Relaxed structures from a DFT study of a regular As-As bond near the interface of Al2O3 on As-terminated In0.5Ga0.5As(001)

They can include metastable forms and reference structures, such as a clean host or a free molecule. Learned potentials proposed many of the starting structures, and made any amorphous part.

A periodic cell (Al58As56Ga24H4In24O81, charge -2), relaxed in r2SCAN:
247
Lattice="11.849 0 0 0 11.7451 0 -0.5169 -0.4714 31.2563" pbc="T T T"
As 3.926 4.673 0.034
As 1.009 0.615 0.275
As 8.197 7.623 0.305
As 8.784 1.668 0.417
As 10.649 4.709 0.413
H 5.221 5.374 0.385
As 0.635 6.402 0.497
As 3.592 9.366 0.613
As 9.743 9.523 0.684
In 6.348 2.541 1.183
In 5.899 8.649 1.542
In 11.696 2.566 1.561
Ga 2.838 11.491 1.632
Ga 2.634 5.633 1.824
Ga 9.068 5.795 1.92
In -0.021 8.512 1.91
Ga 8.862 11.545 1.895
As 4.395 1.332 2.878
As 7.464 4.191 3.031
As 4.254 7.093 3.127
As 1.463 3.992 3.232
As 1.543 10.066 3.299
As 7.375 10.062 3.252
As 10.275 1.229 3.386
As 10.238 7.186 3.529
Ga 3.022 2.666 4.544
Ga 8.79 2.746 4.624
In 5.819 5.574 4.57
In 5.743 11.608 4.586
Ga 2.929 8.552 4.655
In -0.019 5.526 4.757
Ga 8.741 8.634 4.786
In -0.039 11.476 4.827
As 1.634 1.254 6.142
As 7.397 1.267 6.105
As 4.264 4.139 6.133
As 7.355 7.09 6.135
As 4.24 10.084 6.135
As 10.118 4.167 6.196
As 1.546 7.103 6.156
As 10.129 10.06 6.25
In -0.057 2.688 7.564
In 5.837 2.699 7.628
Ga 2.887 5.626 7.576
Ga 8.758 5.682 7.608
In -0.09 8.546 7.632
In 5.814 8.604 7.605
Ga 2.9 11.521 7.635
Ga 8.757 11.576 7.605
As 4.238 1.249 9.139
As 10.149 1.27 9.064
As 1.493 4.198 9.067
As 7.396 4.223 9.102
As 4.206 7.115 9.066
As 10.111 7.131 9.119
As 1.496 10.062 9.096
As 7.404 10.098 9.088
Ga 2.846 2.746 10.536
Ga 8.796 2.758 10.507
In -0.151 5.62 10.541
Ga 2.84 8.558 10.534
In -0.121 11.543 10.535
In 5.767 5.672 10.569
Ga 8.76 8.65 10.56
In 5.84 11.539 10.608
As 1.433 1.333 11.998
As 7.433 1.356 12.026
As 1.42 7.112 12.004
As 7.354 7.177 12.014
As 4.232 10.003 12.002
As 4.173 4.197 12.07
As 10.126 4.153 12.06
As 10.132 10.123 12.051
Ga 2.837 -0.201 13.304
Ga 8.703 5.666 13.403
Ga 8.817 -0.058 13.486
In 5.842 2.792 13.548
Ga 2.716 5.624 13.489
In -0.139 8.603 13.494
In -0.126 2.736 13.609
In 5.797 8.593 13.597
As 4.167 1.218 14.796
As 1.452 10.216 14.816
As 4.036 7.082 14.94
As 10.003 7.111 14.872
As 7.454 10.241 14.892
As 7.344 4.391 15.057
As 10.151 1.314 15.172
As 1.412 4.21 15.155
Ga 2.875 8.832 16.264
Ga 8.816 8.752 16.318
In 5.658 -0.233 16.358
Ga 2.801 2.484 16.421
Ga 8.71 2.914 16.477
In 11.544 5.759 16.49
In 5.546 5.697 16.584
In -0.068 11.477 16.618
As 0.777 7.95 17.51
As 6.598 7.966 17.514
H 8.416 0.331 17.778
As 2.119 0.559 17.808
As 7.308 1.367 17.777
As 4.545 3.517 17.783
As 10.663 9.437 17.94
As 4.673 9.589 17.855
As 9.945 4.55 18.259
H 1.105 7.66 18.962
Al 2.966 4.001 19.429
O 9.591 -0.207 19.749
O 1.363 4.715 19.736
O 6.844 5.942 19.84
O -0.047 2.011 19.949
Al -0.21 3.798 19.862
Al 6.886 7.895 19.913
Al 8.598 5.76 19.998
Al 1.528 1.105 20.077
Al 7.423 1.791 20.202
O 6.91 9.671 20.187
O 4.51 0.414 20.319
O 8.735 7.54 20.413
Al 10.365 1.102 20.507
O 9.087 2.382 20.533
O 3.775 5.229 20.537
Al 8.307 10.721 20.524
O 2.699 2.541 20.6
Al 5.607 10.883 20.647
Al 4.455 2.035 20.745
O 6.068 2.848 20.711
Al 5.43 5.804 20.877
O 7.107 0.216 20.971
Al 2.084 5.908 21.017
O 5.411 7.574 21.078
O 1.08 -0.054 21.292
O 2.593 7.587 21.386
O 11.1 3.918 21.585
O 8.697 5.016 21.632
O 0.339 6.456 21.562
Al 9.798 8.306 21.678
O -0.357 8.956 21.836
O 9.082 9.934 21.901
Al 9.279 3.371 22.032
Al 4.102 8.378 22.008
O 4.697 10.096 22.02
O 10.452 0.808 22.284
O 6.182 5.186 22.402
Al 1.037 7.92 22.363
Al 0.584 10.469 22.383
O 4.357 2.744 22.47
Al 6.127 3.385 22.467
O 1.942 4.845 22.484
Al 0.132 5.063 22.608
O 7.744 2.609 22.674
Al 2.681 3.295 22.78
Al 7.862 5.957 22.95
O 9.24 7.229 23.003
O 1.88 9.464 23.02
Al 11.369 1.918 23.329
O 1.192 2.518 23.291
Al 9.656 10.918 23.259
Al 4.738 11.047 23.589
O 10.051 3.063 23.679
O 4.054 7.766 23.705
O 5.825 0.818 23.76
O 11.341 10.781 23.831
O 1.187 7.348 24.047
O 8.417 0.131 24.057
O 3.478 0.591 24.116
Al 7.383 1.578 24.085
O 7.03 7.156 24.182
O 6.062 3.197 24.311
O 11.364 5.249 24.28
O 8.242 4.913 24.418
O 6.082 10.097 24.38
Al 4.586 2.005 24.489
O 8.979 9.534 24.53
O 3.187 3.379 24.614
Al 8.729 7.809 24.621
Al 2.525 8.622 24.554
Al 5.347 7.222 24.773
O 3.705 10.031 24.834
Al 9.905 4.348 24.911
O -0.059 1.451 24.984
Al 7.648 10.549 25.002
Al 1.457 2.467 25.195
Al 6.637 4.614 25.181
O 5.097 5.518 25.295
Al 0.767 6.126 25.281
Al -0.194 -0.218 25.409
Al 2.957 -0.228 25.666
Al 3.548 4.692 25.827
O 7.748 1.681 25.918
O 2.432 5.987 25.884
O 1.299 10.819 25.935
O 9.457 7.061 25.97
Al 5.255 9.904 25.996
O 0.89 3.794 26.173
O 2.397 1.387 26.252
O 4.877 2.088 26.311
O 5.278 8.143 26.281
O 2.164 8.517 26.304
O 9.78 3.494 26.445
O 10.25 0.121 26.471
Al 9.408 1.716 26.644
O 7.03 10.299 26.62
O 6.787 4.093 26.821
O 0.222 6.802 26.811
O 4.363 11.2 26.847
Al 6.461 2.343 26.991
Al 10.533 7.612 27.218
O 11.076 9.32 27.237
Al 1.074 9.636 27.347
Al 3.371 2.126 27.547
O 3.324 3.942 27.457
Al 2.057 7.054 27.451
Al 1.054 3.767 27.927
Al 5.157 7.68 28.019
Al 10.54 10.88 27.982
O 3.758 6.626 28.171
Al 9.626 3.763 28.336
Al 7.6 10.09 28.298
O 9.262 2.008 28.385
Al 6.691 4.912 28.388
O 6.536 6.65 28.409
O 8.314 8.538 28.434
O 0.379 11.201 28.358
Al 4.669 -0.432 28.629
O 1.717 2.191 28.577
O 11.295 4.177 28.646
O 1.563 5.456 28.613
O 1.702 8.516 28.65
O 6.769 2.137 28.705
O 4.654 9.232 28.714
O 8.965 11.178 28.677
O 8.41 4.986 28.775
O 10.301 6.829 28.813
O 4.325 1.411 28.861
Al 3.514 5.046 28.996
O 6.454 11.262 29.03
O 5.269 4.244 29.135
Al 8.393 6.919 29.115
O 2.895 11.077 29.131
Al 7.933 0.853 29.336
Al 1.476 0.511 29.356
Al -0.151 5.792 29.362
Al 3.022 9.321 29.561
Al 5.331 2.544 29.844
H 9.57 9.377 30.511

A periodic cell (Al58As56Ga24H4In24O81), relaxed in r2SCAN:
247
Lattice="11.849 0 0 0 11.7451 0 -0.5169 -0.4714 31.2563" pbc="T T T"
As 8 2.155 0.165
As 4.192 4.763 0.224
As 8.258 7.787 0.244
H 5.336 5.762 0.31
As 1.022 0.852 0.388
As 10.789 4.985 0.414
As 0.817 6.645 0.515
As 10.959 10.988 0.595
As 3.568 9.373 0.651
In 6.001 8.674 1.34
Ga 8.796 0.247 1.719
In 5.813 3.006 1.675
In 11.781 2.96 1.742
Ga 8.976 6.035 1.752
Ga 2.788 11.4 1.77
Ga 2.757 5.85 1.935
In 11.757 8.739 1.853
As 4.199 1.366 3.015
As 7.464 10.255 2.986
As 7.486 4.466 3.119
As 4.345 7.317 3.171
As 10.181 1.549 3.28
As 1.562 4.243 3.335
As 10.181 7.374 3.414
As 1.489 10.132 3.417
In 5.867 -0.056 4.524
In 11.722 -0.043 4.739
Ga 2.956 2.793 4.699
Ga 8.752 2.976 4.685
In -0.052 5.801 4.742
In 5.823 5.802 4.682
Ga 2.983 8.698 4.731
Ga 8.755 8.87 4.683
As 7.401 1.423 6.088
As 7.403 7.334 6.126
As 4.305 10.257 6.124
As 1.538 1.391 6.166
As 4.278 4.283 6.166
As 10.138 4.376 6.184
As 1.564 7.263 6.179
As 10.12 10.249 6.197
Ga 2.896 -0.088 7.619
Ga 8.754 -0.022 7.606
In -0.091 2.871 7.611
Ga 2.881 5.759 7.608
Ga 8.763 5.87 7.609
In -0.093 8.73 7.615
In 5.831 8.766 7.645
In 5.847 2.833 7.657
As 4.234 1.373 9.121
As 10.141 1.404 9.064
As 1.496 4.338 9.086
As 7.416 4.371 9.085
As 4.222 7.243 9.059
As 10.13 7.291 9.103
As 1.511 10.201 9.083
As 7.424 10.249 9.101
In -0.117 -0.076 10.536
Ga 2.849 2.86 10.544
Ga 8.791 2.887 10.515
Ga 2.845 8.675 10.53
In 5.832 -0.08 10.618
In -0.157 5.763 10.552
In 5.774 5.791 10.576
Ga 8.772 8.778 10.574
As 1.446 1.436 11.994
As 7.437 1.469 12.021
As 1.432 7.231 11.999
As 7.373 7.282 12.008
As 4.245 10.1 11.991
As 4.189 4.299 12.061
As 10.136 4.266 12.051
As 10.155 10.229 12.05
Ga 2.843 -0.117 13.298
Ga 8.708 5.76 13.41
Ga 8.819 0.032 13.484
Ga 2.723 5.723 13.479
In -0.131 8.695 13.513
In -0.122 2.832 13.603
In 5.845 2.885 13.559
In 5.807 8.681 13.597
As 4.181 1.285 14.783
As 1.48 10.292 14.819
As 4.054 7.161 14.931
As 10.021 7.183 14.881
As 7.467 10.313 14.888
As 1.43 4.295 15.135
As 7.36 4.464 15.058
As 10.168 1.386 15.15
Ga 8.832 8.823 16.323
Ga 2.888 8.891 16.278
In 5.665 -0.171 16.358
Ga 2.815 2.563 16.396
Ga 8.726 2.967 16.47
In 11.559 5.811 16.497
In -0.055 -0.201 16.607
In 5.543 5.75 16.576
As 0.798 8.001 17.505
As 6.622 7.997 17.508
H 8.441 0.363 17.739
As 2.143 0.627 17.78
As 7.333 1.4 17.755
As 4.573 3.548 17.757
As 10.69 9.498 17.939
As 4.715 9.635 17.866
As 9.986 4.52 18.235
H 1.135 7.724 18.957
Al 2.98 3.926 19.427
O 9.561 -0.281 19.747
O 1.374 4.633 19.74
O 6.846 5.87 19.813
Al -0.199 3.717 19.854
Al 6.889 7.816 19.906
O -0.044 1.928 19.957
Al 8.603 5.683 19.964
Al 1.541 1.037 20.075
Al 7.422 1.729 20.188
O 6.902 9.578 20.215
O 4.453 0.325 20.334
O 8.744 7.455 20.392
Al 10.363 1.014 20.497
O 9.098 2.303 20.518
Al 8.283 10.643 20.526
O 3.782 5.134 20.56
Al 5.568 10.785 20.597
O 2.706 2.482 20.656
O 6.045 2.768 20.711
Al 4.452 1.933 20.783
O 7.07 0.145 20.922
Al 5.438 5.714 20.861
Al 2.091 5.81 21.031
O 5.414 7.48 21.074
O 1.1 -0.15 21.264
O 2.592 7.491 21.392
O 11.105 3.838 21.578
O 8.698 4.927 21.592
O 0.343 6.361 21.582
Al 9.803 8.211 21.658
O -0.349 8.863 21.827
O 9.084 9.834 21.883
Al 9.295 3.294 22.01
Al 4.103 8.282 21.999
O 4.685 10 22.005
O 10.459 0.697 22.278
O 6.196 5.099 22.396
Al 1.039 7.825 22.369
Al 0.609 10.373 22.353
O 4.364 2.628 22.51
Al 6.133 3.3 22.464
O 1.942 4.737 22.495
O 7.75 2.515 22.636
Al 0.142 4.963 22.617
Al 2.66 3.17 22.738
Al 7.876 5.863 22.912
O 9.233 7.13 22.985
O 1.888 9.368 23.024
Al 9.691 10.804 23.223
Al 11.366 1.809 23.332
O 1.192 2.383 23.3
Al 4.737 10.939 23.569
O 5.833 0.712 23.727
O 10.06 2.968 23.665
O 4.054 7.678 23.705
O 11.368 10.674 23.813
O 8.414 -0.033 24
Al 7.422 1.43 23.994
O 3.478 0.474 24.123
O 1.189 7.264 24.067
O 7.036 7.01 24.234
O 6.067 3.116 24.312
O 11.4 5.137 24.303
Al 4.582 1.904 24.425
O 8.263 4.811 24.366
O 6.075 9.976 24.368
O 9.006 9.386 24.542
O 3.163 3.25 24.618
Al 8.762 7.662 24.632
Al 2.534 8.522 24.551
Al 5.335 7.133 24.779
O 3.707 9.926 24.849
Al 9.91 4.268 24.89
O -0.079 1.342 25.004
Al 7.66 10.395 24.965
Al 6.632 4.596 25.104
Al 1.477 2.337 25.209
O 5.054 5.429 25.267
Al 0.76 6.062 25.303
Al -0.18 -0.344 25.389
Al 2.967 -0.345 25.678
O 7.845 1.611 25.782
Al 3.542 4.56 25.814
O 2.408 5.837 25.934
O 9.531 6.877 25.946
Al 5.26 9.801 25.988
O 1.296 10.696 25.973
O 0.913 3.608 26.247
O 2.401 1.249 26.299
O 4.883 1.93 26.254
O 5.252 8.043 26.303
O 2.178 8.372 26.311
O 9.806 3.399 26.419
O 10.257 -0.034 26.453
Al 9.477 1.605 26.568
O 7.045 10.186 26.6
Al 6.507 2.288 26.733
O 6.782 4.047 26.745
O 0.242 6.663 26.886
O 4.36 11.067 26.881
O 11.086 9.169 27.239
Al 10.515 7.463 27.264
Al 1.069 9.461 27.326
Al 3.458 1.973 27.54
O 3.429 3.789 27.459
Al 2.066 6.908 27.478
Al 1.04 3.591 27.981
Al 5.133 7.556 28.033
Al 10.528 10.727 27.951
O 3.759 6.466 28.239
O 9.321 1.865 28.334
Al 9.63 3.644 28.258
Al 6.712 4.812 28.343
O 8.408 8.392 28.341
Al 7.626 9.925 28.266
O 6.83 1.928 28.386
O 6.531 6.54 28.38
O 0.338 11.054 28.426
O 1.771 2.048 28.648
Al 4.693 11.153 28.65
O 11.286 4.008 28.681
O 1.612 5.209 28.724
O 1.709 8.388 28.662
O 8.965 11.052 28.679
O 8.416 4.832 28.761
O 4.625 9.103 28.762
O 4.396 1.277 28.92
O 10.305 6.668 28.855
Al 3.554 4.836 28.98
O 6.481 11.087 29.029
Al 7.939 0.741 29.171
O 5.372 4.03 29.173
Al 8.39 6.809 29.155
O 2.886 10.987 29.17
Al 1.461 0.372 29.295
Al -0.182 5.611 29.439
Al 2.991 9.221 29.581
Al 5.637 2.307 29.673
H 10.26 10.052 30.429

A periodic cell (Al58As56Ga24H4In24O81, charge +1, net moment 1 μB), relaxed in r2SCAN:
247
Lattice="11.849 0 0 0 11.7451 0 -0.5169 -0.4714 31.2563" pbc="T T T"
As 8.019 2.205 0.173
As 4.181 4.737 0.203
As 7.832 7.277 0.232
H 5.322 5.737 0.338
As 1.023 0.845 0.389
As 10.703 4.869 0.399
As 0.724 6.536 0.48
As 3.5 9.34 0.637
As 10.976 10.975 0.569
In 5.865 8.674 1.503
Ga 8.809 0.261 1.682
In 5.784 2.956 1.653
In 11.755 2.911 1.77
In 11.816 8.707 1.807
Ga 2.763 11.375 1.772
Ga 2.708 5.791 1.894
Ga 8.947 5.818 1.851
As 4.173 1.334 3.006
As 7.484 10.244 2.954
As 7.417 4.362 3.189
As 4.271 7.236 3.205
As 10.162 1.5 3.302
As 1.535 4.212 3.331
As 10.133 7.379 3.323
As 1.468 10.103 3.423
In 5.84 11.655 4.511
Ga 2.927 2.758 4.703
Ga 8.726 2.903 4.727
In 5.785 5.757 4.724
In 11.744 5.788 4.697
Ga 8.727 8.827 4.677
Ga 2.94 8.66 4.752
In 11.695 11.651 4.761
As 7.368 1.359 6.102
As 7.377 7.306 6.121
As 4.286 10.219 6.112
As 1.513 1.355 6.163
As 4.239 4.236 6.18
As 10.114 4.356 6.165
As 1.509 7.223 6.17
As 10.088 10.196 6.198
Ga 8.727 -0.074 7.62
In -0.114 2.851 7.606
Ga 2.837 5.723 7.609
Ga 8.741 5.837 7.61
In -0.122 8.692 7.634
Ga 2.878 11.626 7.619
In 5.821 2.791 7.67
In 5.808 8.738 7.652
As 10.119 1.374 9.049
As 4.191 7.211 9.046
As 4.209 1.333 9.126
As 1.467 4.306 9.09
As 7.394 4.339 9.077
As 10.103 7.254 9.108
As 1.491 10.171 9.076
As 7.399 10.212 9.111
In -0.134 -0.099 10.532
Ga 2.829 2.83 10.547
Ga 8.773 2.856 10.512
Ga 2.825 8.647 10.531
In 5.812 -0.11 10.632
In 11.671 5.735 10.565
In 5.75 5.764 10.57
Ga 8.75 8.744 10.584
As 1.428 1.408 11.993
As 7.421 1.444 12.02
As 1.416 7.206 11.999
As 7.349 7.252 12.006
As 4.224 10.068 11.994
As 10.139 10.204 12.043
As 10.116 4.232 12.05
As 4.173 4.271 12.056
Ga 2.828 -0.141 13.301
Ga 8.692 5.733 13.408
Ga 8.807 0.01 13.483
Ga 2.711 5.698 13.479
In -0.143 8.679 13.513
In -0.134 2.807 13.607
In 5.833 2.865 13.561
In 5.79 8.654 13.604
As 4.169 1.266 14.781
As 1.466 10.274 14.821
As 4.041 7.132 14.935
As 10.006 7.163 14.87
As 7.453 10.292 14.882
As 1.419 4.273 15.132
As 7.348 4.443 15.058
As 10.158 1.361 15.15
Ga 8.819 8.803 16.317
Ga 2.878 8.871 16.276
In 5.653 -0.19 16.357
Ga 2.805 2.542 16.399
Ga 8.721 2.948 16.467
In 11.55 5.797 16.486
In -0.063 -0.22 16.618
In 5.541 5.732 16.585
As 0.787 7.984 17.5
As 6.612 7.986 17.506
H 8.437 0.341 17.732
As 2.142 0.608 17.786
As 7.33 1.379 17.75
As 4.569 3.524 17.761
As 10.675 9.476 17.935
As 4.699 9.619 17.861
As 9.986 4.513 18.229
H 1.121 7.7 18.951
Al 2.988 3.945 19.428
O 9.577 -0.273 19.739
O 1.383 4.65 19.74
Al -0.188 3.727 19.847
O 6.856 5.884 19.815
Al 6.899 7.831 19.905
O -0.028 1.938 19.959
Al 8.614 5.698 19.956
Al 1.555 1.045 20.08
Al 7.439 1.735 20.178
O 6.912 9.597 20.204
O 4.476 0.343 20.327
O 8.753 7.469 20.397
Al 10.377 1.023 20.49
O 9.113 2.312 20.511
Al 8.299 10.654 20.522
O 3.794 5.152 20.558
Al 5.589 10.807 20.608
O 2.717 2.499 20.669
O 6.072 2.787 20.702
Al 4.475 1.957 20.761
O 7.092 0.159 20.933
Al 5.451 5.732 20.865
Al 2.102 5.832 21.03
O 5.428 7.498 21.08
O 1.121 -0.133 21.28
O 2.605 7.51 21.403
O 11.12 3.85 21.573
O 8.72 4.943 21.585
O 0.355 6.381 21.584
Al 9.818 8.229 21.657
O -0.336 8.88 21.841
O 9.095 9.85 21.886
Al 9.312 3.307 21.997
Al 4.119 8.302 22.001
O 4.705 10.021 22.015
O 10.474 0.704 22.272
O 6.218 5.116 22.399
Al 1.051 7.838 22.383
Al 0.621 10.388 22.362
O 4.39 2.645 22.501
Al 6.156 3.316 22.455
O 1.953 4.75 22.491
O 7.77 2.535 22.635
Al 0.153 4.979 22.609
Al 2.675 3.177 22.698
Al 7.904 5.882 22.9
O 9.251 7.152 22.991
O 1.896 9.382 23.04
Al 9.704 10.823 23.223
Al 11.389 1.815 23.318
O 1.214 2.394 23.29
Al 4.76 10.963 23.576
O 5.856 0.735 23.733
O 10.078 2.969 23.653
O 4.072 7.705 23.71
O 11.383 10.702 23.823
O 8.438 -0.009 24.015
Al 7.447 1.451 23.993
O 3.499 0.499 24.123
O 1.21 7.263 24.081
O 7.052 7.019 24.239
O 6.091 3.141 24.31
O 11.411 5.151 24.299
Al 4.601 1.933 24.411
O 8.298 4.835 24.358
O 6.097 10.006 24.389
O 9.019 9.412 24.547
O 3.184 3.274 24.605
Al 8.766 7.69 24.63
Al 2.552 8.54 24.553
Al 5.352 7.161 24.78
Al 9.932 4.262 24.868
O 3.723 9.951 24.859
O -0.062 1.382 25.007
Al 7.683 10.425 24.987
Al 6.657 4.635 25.077
Al 1.501 2.375 25.189
O 5.077 5.455 25.262
Al 0.802 6.032 25.305
Al -0.161 -0.305 25.39
Al 2.981 -0.313 25.674
O 7.872 1.64 25.786
Al 3.573 4.58 25.797
O 2.46 5.875 25.937
O 9.5 6.95 25.991
Al 5.272 9.831 25.998
O 1.312 10.733 25.984
O 4.902 1.964 26.25
O 0.949 3.672 26.221
O 2.414 1.287 26.291
O 5.274 8.071 26.307
O 2.188 8.407 26.313
O 9.84 3.43 26.418
O 10.282 0.002 26.463
Al 9.504 1.639 26.569
O 7.065 10.204 26.628
Al 6.529 2.33 26.714
O 6.813 4.086 26.723
O 0.274 6.656 26.893
O 4.371 11.103 26.89
Al 10.578 7.486 27.232
O 11.1 9.197 27.251
Al 1.088 9.499 27.331
Al 3.482 2.006 27.522
O 3.446 3.82 27.453
Al 2.123 6.946 27.463
Al 1.08 3.632 27.962
Al 5.181 7.599 28.036
Al 10.54 10.762 27.957
O 3.808 6.508 28.246
O 9.35 1.919 28.34
Al 9.669 3.691 28.255
Al 6.743 4.835 28.316
Al 7.609 10.006 28.314
O 6.852 2.003 28.382
O 6.578 6.569 28.369
O 0.356 11.075 28.435
O 1.775 2.081 28.641
O 8.332 8.483 28.572
O 11.325 4.081 28.664
O 8.447 4.881 28.75
O 1.66 5.263 28.7
O 1.736 8.415 28.66
O 8.975 11.12 28.675
Al 4.705 11.212 28.654
O 10.313 6.733 28.837
O 4.664 9.141 28.774
O 4.407 1.329 28.915
Al 3.596 4.872 28.965
Al 8.409 6.826 29.125
O 6.482 11.18 29.051
Al 7.971 0.822 29.165
O 5.396 4.087 29.168
O 2.911 11.022 29.191
Al 1.478 0.404 29.29
Al -0.109 5.702 29.343
Al 3.023 9.248 29.575
Al 5.648 2.358 29.663
H 10.266 10.067 30.394

A periodic cell (Al58As56Ga24H4In24O81, charge +2), relaxed in r2SCAN:
247
Lattice="11.849 0 0 0 11.7451 0 -0.5169 -0.4714 31.2563" pbc="T T T"
As 8.014 2.199 0.173
As 4.192 4.755 0.211
As 7.843 7.266 0.22
H 5.343 5.753 0.324
As 1.031 0.85 0.403
As 10.72 4.899 0.416
As 0.739 6.566 0.472
As 10.976 10.993 0.59
As 3.631 9.442 0.674
In 5.984 8.68 1.465
In 5.795 2.993 1.642
Ga 8.819 0.283 1.685
In 11.764 2.933 1.778
Ga 8.948 5.865 1.833
In 11.796 8.717 1.811
Ga 2.768 11.419 1.814
Ga 2.707 5.803 1.88
As 4.194 1.372 3.024
As 7.511 10.275 2.988
As 7.433 4.388 3.187
As 4.255 7.289 3.167
As 10.164 1.53 3.311
As 1.547 4.233 3.342
As 10.148 7.388 3.35
As 1.464 10.114 3.425
In 5.842 -0.068 4.519
Ga 2.936 2.783 4.711
Ga 8.734 2.933 4.735
In 5.8 5.801 4.689
In 11.755 5.802 4.707
Ga 8.744 8.848 4.689
In 11.702 -0.065 4.757
Ga 2.947 8.69 4.752
As 7.378 1.382 6.108
As 7.381 7.328 6.121
As 4.292 10.242 6.118
As 1.52 1.379 6.17
As 4.247 4.285 6.169
As 10.124 4.374 6.179
As 1.521 7.249 6.176
As 10.103 10.224 6.207
Ga 2.881 -0.099 7.62
Ga 8.732 -0.053 7.625
In -0.109 2.867 7.614
Ga 2.846 5.752 7.612
Ga 8.746 5.858 7.61
In -0.115 8.715 7.633
In 5.828 2.825 7.658
In 5.814 8.76 7.653
As 4.197 7.238 9.05
As 4.214 1.363 9.113
As 10.125 1.391 9.054
As 1.476 4.331 9.089
As 7.402 4.362 9.076
As 10.109 7.277 9.104
As 1.496 10.191 9.077
As 7.407 10.23 9.112
In -0.129 -0.085 10.532
Ga 2.834 2.852 10.542
Ga 8.773 2.872 10.511
Ga 2.824 8.667 10.53
In 5.82 -0.083 10.622
In 5.75 5.781 10.571
In 11.671 5.757 10.561
Ga 8.759 8.762 10.583
As 1.431 1.429 11.983
As 7.425 1.462 12.014
As 4.178 4.282 12.048
As 10.122 4.25 12.042
As 1.419 7.225 11.995
As 7.363 7.266 12.001
As 4.226 10.092 11.98
As 10.143 10.221 12.04
Ga 2.833 -0.118 13.287
Ga 8.693 5.739 13.408
Ga 8.81 0.025 13.478
Ga 2.71 5.706 13.466
In -0.148 8.692 13.513
In -0.135 2.82 13.599
In 5.835 2.879 13.559
In 5.792 8.669 13.591
As 4.173 1.277 14.772
As 1.479 10.288 14.806
As 4.043 7.137 14.91
As 10.011 7.172 14.866
As 7.453 10.311 14.871
As 10.155 1.377 15.144
As 1.415 4.289 15.122
As 7.352 4.448 15.055
Ga 8.798 8.806 16.302
Ga 2.889 8.878 16.252
In 5.648 -0.178 16.361
Ga 2.799 2.554 16.377
Ga 8.718 2.957 16.479
In 11.548 5.801 16.494
In -0.073 -0.21 16.602
In 5.532 5.738 16.571
As 0.794 7.995 17.479
As 6.611 7.984 17.497
H 8.435 0.344 17.734
As 4.56 3.532 17.737
As 2.148 0.608 17.759
As 7.328 1.383 17.757
As 4.695 9.614 17.84
As 10.673 9.484 17.905
As 9.987 4.511 18.227
H 1.131 7.735 18.933
Al 2.99 3.933 19.429
O 9.582 -0.287 19.733
O 1.384 4.638 19.737
Al -0.185 3.716 19.849
O 6.849 5.881 19.807
O -0.03 1.926 19.945
Al 6.894 7.827 19.904
Al 8.606 5.693 19.957
Al 1.551 1.031 20.067
Al 7.431 1.732 20.197
O 6.908 9.594 20.195
O 4.482 0.321 20.318
O 8.75 7.464 20.39
Al 10.376 1.012 20.488
O 9.111 2.304 20.505
Al 8.303 10.645 20.52
O 2.721 2.475 20.634
O 3.793 5.14 20.556
Al 5.6 10.801 20.636
O 6.049 2.771 20.704
Al 4.461 1.927 20.783
O 7.099 0.15 20.944
Al 5.446 5.727 20.864
Al 2.099 5.818 21.032
O 5.423 7.494 21.076
O 1.12 -0.152 21.261
O 2.602 7.496 21.405
O 11.116 3.84 21.57
O 8.712 4.934 21.582
O 0.352 6.369 21.585
Al 9.816 8.215 21.658
O -0.338 8.868 21.838
O 9.092 9.836 21.882
Al 9.308 3.298 21.995
Al 4.113 8.291 22.007
O 4.706 10.009 22.025
O 10.473 0.695 22.268
O 6.21 5.107 22.394
Al 1.048 7.826 22.386
Al 0.621 10.377 22.356
O 4.371 2.628 22.508
Al 6.143 3.308 22.458
O 1.947 4.737 22.493
O 7.759 2.523 22.622
Al 0.147 4.968 22.611
Al 2.67 3.174 22.741
Al 7.894 5.87 22.903
O 9.245 7.138 22.989
O 1.894 9.371 23.041
Al 9.7 10.804 23.225
Al 11.378 1.803 23.325
O 1.207 2.377 23.303
Al 4.754 10.948 23.587
O 5.85 0.723 23.726
O 10.068 2.961 23.65
O 4.066 7.692 23.714
O 11.382 10.693 23.817
O 8.434 -0.022 24.01
Al 7.443 1.438 23.985
O 3.495 0.483 24.134
O 1.203 7.256 24.087
O 7.047 7.01 24.238
O 6.083 3.129 24.31
O 11.407 5.137 24.302
Al 4.598 1.915 24.419
O 8.287 4.821 24.358
O 6.094 9.998 24.398
O 9.016 9.4 24.547
O 3.177 3.261 24.616
Al 8.763 7.678 24.629
Al 2.545 8.527 24.56
Al 5.349 7.148 24.784
Al 9.924 4.255 24.869
O 3.718 9.935 24.867
O -0.081 1.368 25.017
Al 7.681 10.415 24.993
Al 6.651 4.619 25.087
Al 1.485 2.355 25.205
O 5.072 5.443 25.268
Al 0.791 6.026 25.311
Al -0.168 -0.325 25.391
Al 2.974 -0.332 25.684
O 7.87 1.626 25.78
Al 3.568 4.569 25.805
O 2.448 5.859 25.942
O 9.504 6.931 25.983
Al 5.271 9.818 26.006
O 1.303 10.716 25.993
O 0.938 3.651 26.235
O 2.406 1.268 26.3
O 4.9 1.943 26.254
O 5.268 8.059 26.311
O 2.182 8.39 26.325
O 9.835 3.416 26.415
O 10.273 -0.023 26.464
Al 9.505 1.622 26.561
O 7.063 10.195 26.634
Al 6.528 2.31 26.713
O 6.808 4.066 26.73
O 0.267 6.64 26.907
O 4.363 11.083 26.903
Al 10.564 7.472 27.238
O 11.097 9.179 27.26
Al 1.081 9.48 27.34
Al 3.479 1.988 27.525
O 3.442 3.801 27.457
Al 2.116 6.925 27.47
Al 1.073 3.611 27.973
Al 5.178 7.577 28.036
Al 10.536 10.745 27.96
Al 9.663 3.674 28.246
O 9.347 1.899 28.334
Al 6.739 4.816 28.325
O 3.802 6.489 28.25
Al 7.608 9.985 28.319
O 6.848 1.976 28.38
O 6.577 6.549 28.354
O 0.35 11.058 28.449
O 8.335 8.461 28.556
O 1.773 2.062 28.651
O 11.316 4.06 28.674
O 1.654 5.241 28.709
O 1.731 8.394 28.679
O 8.976 11.099 28.689
Al 4.703 11.191 28.665
O 8.443 4.856 28.757
O 10.304 6.712 28.842
O 4.659 9.115 28.787
O 4.4 1.307 28.923
Al 3.592 4.853 28.966
Al 8.397 6.808 29.132
O 6.48 11.158 29.062
Al 7.973 0.804 29.16
O 5.388 4.061 29.17
O 2.906 10.998 29.209
Al 1.477 0.386 29.295
Al -0.118 5.686 29.337
Al 3.022 9.223 29.578
Al 5.646 2.336 29.655
H 10.252 10.096 30.416
